Relaxed structures: amorphous Hf78Ba22 oxide

A learned potential made each cell by melting and quenching, and DFT then relaxed it at 0 K.

A cell of the glass, with its volume free (Ba8Hf28O64), relaxed in r2SCAN+rVV10:
100
Lattice="11.2494 0 0 0 11.2494 0 0 0 11.2494" pbc="T T T"
Hf 5.98 4.545 0.093
O 5.695 0.073 0.408
O 2.381 6.943 0.445
Hf 3.635 0.048 0.462
O 0.477 2.645 0.644
O 10.034 8.613 0.61
Hf 7.495 1.423 0.695
Hf 8.953 6.81 0.842
O 5.965 2.715 0.99
O 3.23 2.088 1.182
O 9.33 4.667 1.245
Ba 1.199 9.262 1.329
O 10.619 0.092 1.405
O 7.038 5.563 1.596
O 4.707 7.308 1.57
O 4.389 4.726 1.808
Hf 9.16 9.997 1.823
O 7.92 8.293 2.192
O 3.307 10.572 2.233
O 8.155 2.643 2.335
Hf 2.822 6.244 2.277
O 7.758 0.123 2.384
Hf 4.528 2.753 2.599
Ba 5.654 9.695 2.681
O 9.738 6.511 2.849
O 1.622 4.791 3.032
Ba 0.706 1.988 3.113
Hf 8.575 4.598 3.088
Hf 5.649 5.876 3.143
O 1.399 7.417 3.07
O 5.593 1.262 3.395
O 9.892 9.448 3.601
Hf 7.621 1.497 3.957
O 3.21 2.182 4.046
Hf 0.2 6.014 3.959
O 3.984 6.6 3.954
O 5.386 4.075 4.136
O 10.281 4.214 4.121
O 7.386 6.167 4.141
Hf 8.693 7.906 4.147
O 7.849 3.456 4.688
O 9.506 1.348 4.765
O 5.221 10.346 5.173
Hf 4.313 0.94 5.298
O 10.047 6.983 5.344
Ba 3.068 8.632 5.434
Ba 2.942 4.367 5.477
O 7.775 9.077 5.493
O 1.28 6.321 5.609
O 6.635 1.529 5.778
Hf 9.577 3.033 5.928
O 2.831 0.011 6.083
Hf 6.335 3.592 6.185
O 0.269 3.353 6.351
Ba 9.868 10.631 6.583
O 0.859 9.029 6.728
O 4.502 2.35 6.78
Hf 6.322 9.769 6.758
O 5.131 5.167 6.914
Hf 0.007 7.315 6.932
O 8.233 4.188 7.028
O 5.352 8.228 7.143
O 9.308 1.839 7.548
O 2.636 4.045 8.042
O 9.678 8.002 7.963
Ba 7.396 6.665 8.141
O 6.352 3.3 8.23
Hf 0.659 3.799 8.224
O 0.54 5.879 8.246
O 5.472 11.096 8.231
O 7.84 9.804 8.381
Ba 2.018 10.521 8.568
Hf 5.106 1.79 8.682
Hf 4.163 5.157 8.664
Hf 8.276 2.94 8.928
O 10.06 4.03 9.147
O 3.117 6.821 9.186
O 0.84 2.052 9.305
O 10.557 10.78 9.39
O 0.458 8.379 9.739
Hf 9.702 8.936 9.738
O 3.558 1.211 9.789
O 6.931 1.439 9.813
Hf 6.686 10.455 9.901
O 4.332 3.644 10.094
O 5.391 6.057 10.103
Hf 1.181 6.583 10.062
O 7.606 4.326 10.322
O 8.353 7.464 10.347
O 1.343 4.454 10.357
O 5.873 8.766 10.369
Hf 2.324 2.631 10.688
Hf 10.927 0.876 10.815
Hf 4.289 7.712 10.836
O 3.32 9.509 10.798
O 9.24 2.165 10.852
Hf 10.539 4.073 11.098
O 8.315 10.651 11.136
O 1.627 0.405 11.164
O 10.756 6.138 11.164

A cell of the glass, with its volume free (Ba8Hf28O64), relaxed in r2SCAN+rVV10:
100
Lattice="11.4361 0 0 0 11.4361 0 0 0 11.4361" pbc="T T T"
Hf 4.709 10.249 0.446
Hf 1.888 6.651 0.473
O 0.366 10.899 0.454
Hf 7.328 1.708 0.64
O 6.756 3.716 0.641
O 0.383 5.428 0.594
O 8.364 11.362 0.832
Ba 4.254 3.752 0.916
O 0.559 8.206 0.879
O 5.517 0.775 0.981
O 8.916 8.305 0.98
O 3.101 8.688 0.96
Hf 10.308 0.614 1.062
Hf 10.356 6.954 1.087
O 8.871 5.497 1.173
O 9.107 2.465 1.292
O 6.213 9.17 1.341
Hf 8.027 9.658 2.034
O 2.78 6.33 2.247
Hf 8.024 4.078 2.286
O 0.063 1.522 2.391
O 5.336 6.758 2.478
O 4.199 10.483 2.533
Hf 4.002 8.215 2.74
O 10.087 10.55 2.68
O 6.825 2.195 2.825
Hf 5.326 0.799 3.03
O 11.085 6.675 3.082
Ba 1.44 10.586 3.145
O 3.853 2.11 3.169
O 1.328 4.016 3.479
O 7.665 8.296 3.611
O 9.479 3.939 3.653
Hf 1.392 6.082 3.682
O 7.66 10.971 3.662
Hf 11.1 2.877 3.776
O 7.144 5.09 3.817
Hf 6.27 6.822 4.234
O 2.541 7.971 4.171
O 5.152 8.681 4.361
Hf 9.717 11.046 4.572
Hf 2.666 2.698 4.688
O 5.49 0.046 4.878
O 9.852 1.544 5.04
O 0.953 1.737 5.032
Hf 6.748 9.728 5.03
Ba 9.527 6.159 5.229
O 11.405 10.392 5.379
O 1.172 6.4 5.618
Ba 7.509 2.754 5.68
O 2.874 4.309 5.706
O 11.128 4.004 5.815
O 4.833 6.508 5.76
O 8.666 10.009 5.906
O 7.278 7.787 6.041
O 3.465 1.636 6.138
Hf 2.912 7.774 6.254
O 2.784 10.013 6.312
Hf 4.356 11.378 6.575
Hf 11.139 2.145 6.749
O 6.952 4.954 6.884
O 6.019 10.062 6.909
Hf 1.254 4.872 6.983
Hf 0.777 10.11 7.327
O 5.876 1.555 7.437
Hf 6.164 6.651 7.351
O 1.244 8.164 7.394
O 9.566 7.154 7.573
Hf 8.626 8.956 7.638
Ba 4.487 3.827 7.667
O 2.802 6.056 7.743
O 9.382 2.414 7.788
O 1.234 2.96 7.771
O 4.352 8.16 7.766
O 11.121 0.46 7.868
O 10.54 9.334 8.299
O 0.104 5.438 8.492
O 4.284 11.192 8.573
O 7.079 8.092 8.732
O 8.191 10.681 8.654
Hf 11.166 7.368 8.805
Hf 5.607 9.522 8.847
Hf 9.299 0.836 9.014
O 5.355 5.955 9.103
O 1.524 10.361 9.184
Hf 5.677 1.143 9.337
Hf 3.622 6.965 9.367
Ba 1.812 1.356 9.829
O 7.58 1.709 10.034
O 4.384 2.437 9.973
O 1.713 7.691 10.043
Ba 10 4.226 10.354
O 10.164 6.919 10.448
O 4.612 8.564 10.354
O 6.013 10.795 10.359
O 10.425 1.384 10.56
O 3.32 5.668 10.895
Hf 1.628 9.634 11.056
O 2.999 11.092 11.334
Ba 6.833 6.927 11.372
